Relaxed structures from a DFT study of gaseous AlMe2Cl; name: chlorodimethylaluminium (DMAC)

They can include metastable forms and fragments. An ion may have rearranged or come apart. Learned potentials proposed many of the starting structures.

The cation of AlMe2Cl (1 Al, 2 C, 1 Cl and 6 H atoms, charge +1, doublet), relaxed in ωB97X-D3(BJ):
10
pbc="F F F"
Al 0.508 -0.748 0.036
C -1.616 -0.331 -0.446
H -2.021 -0.968 0.343
H -1.569 -0.754 -1.451
H -1.742 0.743 -0.35
C 1.288 0.968 0.441
H 0.785 1.419 1.299
H 1.21 1.634 -0.419
H 2.341 0.786 0.679
Cl 0.817 -2.749 -0.132

The anion of AlMe2Cl (1 Al, 2 C, 1 Cl and 6 H atoms, charge -1, doublet), relaxed in ωB97X-D3(BJ):
10
pbc="F F F"
Al 0.138 -0.639 0.674
C -1.606 -0.427 -0.288
H -2.246 -1.309 -0.186
H -1.419 -0.274 -1.36
H -2.169 0.44 0.081
C 1.358 0.924 0.384
H 0.925 1.853 0.776
H 1.53 1.063 -0.693
H 2.334 0.784 0.859
Cl 1.155 -2.415 -0.247
